Relaxed surfaces of Pd18P23S13 (P1)

Miller indices refer to the conventional cell with roughly a = 8.1 Å, b = 12.9 Å, c = 9.9 Å, alpha = 94.5°, beta = 93.5°, gamma = 71.4°. A slab's termination, or an adsorbate's site, needn't be the most stable one. Unless it was free, the lattice is the bulk crystal's, which may come from another functional.

A (001) slab (46 P, 36 Pd and 26 S atoms), relaxed in r2SCAN with the first 36 atoms held:
108
Lattice="8.173 0 0 4.0379 12.2648 0 0 0 31.0605" pbc="T T F"
P 5.36 1.818 13.238
P 2.253 2.803 13.235
P 9.427 5.907 13.242
P 6.322 6.891 13.242
P 5.323 9.992 13.242
P 10.395 10.981 13.239
Pd 3.323 0.782 13.621
Pd 7.382 0.753 13.635
Pd 3.28 4.841 13.632
Pd 7.396 4.871 13.638
Pd 7.349 8.929 13.634
Pd 3.29 8.959 13.633
S 8.501 2.805 14.141
S 5.346 3.744 14.14
S 4.393 6.893 14.14
S 9.416 7.835 14.142
S 8.464 10.984 14.13
S 5.315 11.923 14.136
S 6.124 1.056 16.943
S 2.036 5.163 16.919
S 6.116 9.2 16.924
S 3 1.986 16.956
S 7.06 6.057 16.95
S 11.137 10.171 16.954
Pd 4.093 4.038 17.45
Pd 8.149 4.025 17.444
Pd 4.066 8.093 17.449
Pd 8.185 8.117 17.445
Pd 4.064 12.185 17.472
Pd 8.12 12.174 17.452
P 6.109 2.973 17.83
P 5.131 6.07 17.84
P 10.208 7.061 17.841
P 9.206 10.161 17.837
P 6.095 11.102 17.834
S 1.099 1.99 17.869
S 2.793 4.466 7.142
S 6.871 8.503 7.146
S 6.878 0.362 7.166
S 3.758 1.295 7.186
S 7.817 5.362 7.165
S 3.719 9.474 7.169
Pd 4.843 3.343 7.698
Pd 8.909 3.341 7.694
Pd 4.825 7.405 7.69
Pd 8.934 7.419 7.687
Pd 4.811 11.485 7.713
Pd 8.878 11.485 7.7
S 1.852 1.298 8.088
P 6.864 2.278 8.054
P 5.89 5.379 8.057
P 2.789 6.366 8.059
P 9.963 9.466 8.055
P 6.849 10.407 8.055
P 7.145 2.039 10.24
P 6.117 5.108 10.248
P 3.048 6.125 10.249
P 10.187 9.19 10.244
P 7.118 10.202 10.248
P 2.05 1.004 10.293
Pd 0.006 -0.001 10.636
Pd 4.074 4.087 10.65
Pd 8.125 12.262 10.648
Pd 8.156 4.084 10.652
Pd 4.054 8.175 10.653
Pd 8.144 8.173 10.659
P 2.025 3.081 11.043
P 10.169 11.242 11.047
P 5.099 2.05 11.05
P 9.167 6.135 11.053
P 6.095 7.158 11.055
P 5.065 10.222 11.052
P 6.393 2.729 20.014
P 5.365 5.798 20.029
P 2.296 6.814 20.028
P 9.435 9.88 20.024
P 6.366 10.892 20.025
P 1.298 1.693 20.069
Pd 3.336 0.688 20.418
Pd 7.425 0.687 20.406
Pd 3.321 4.775 20.42
Pd 7.405 4.775 20.422
Pd 3.303 8.865 20.426
Pd 7.39 8.862 20.432
P 4.347 2.739 20.827
P 1.273 3.77 20.82
P 8.415 6.825 20.832
P 5.343 7.847 20.836
P 4.313 10.912 20.83
P 9.417 11.931 20.827
P 4.603 2.517 23.019
P 1.492 3.499 23.016
P 8.671 6.605 23.024
P 5.561 7.586 23.027
P 4.567 10.691 23.023
P 9.635 11.675 23.022
Pd 2.561 1.474 23.379
Pd 6.629 1.451 23.39
Pd 2.527 5.541 23.39
Pd 6.634 5.562 23.393
Pd 6.596 9.628 23.392
Pd 10.702 9.65 23.392
S 0.518 0.357 23.912
S 7.739 3.501 23.909
S 4.589 4.443 23.915
S 3.632 7.59 23.922
S 8.658 8.532 23.92
S 7.704 11.68 23.909
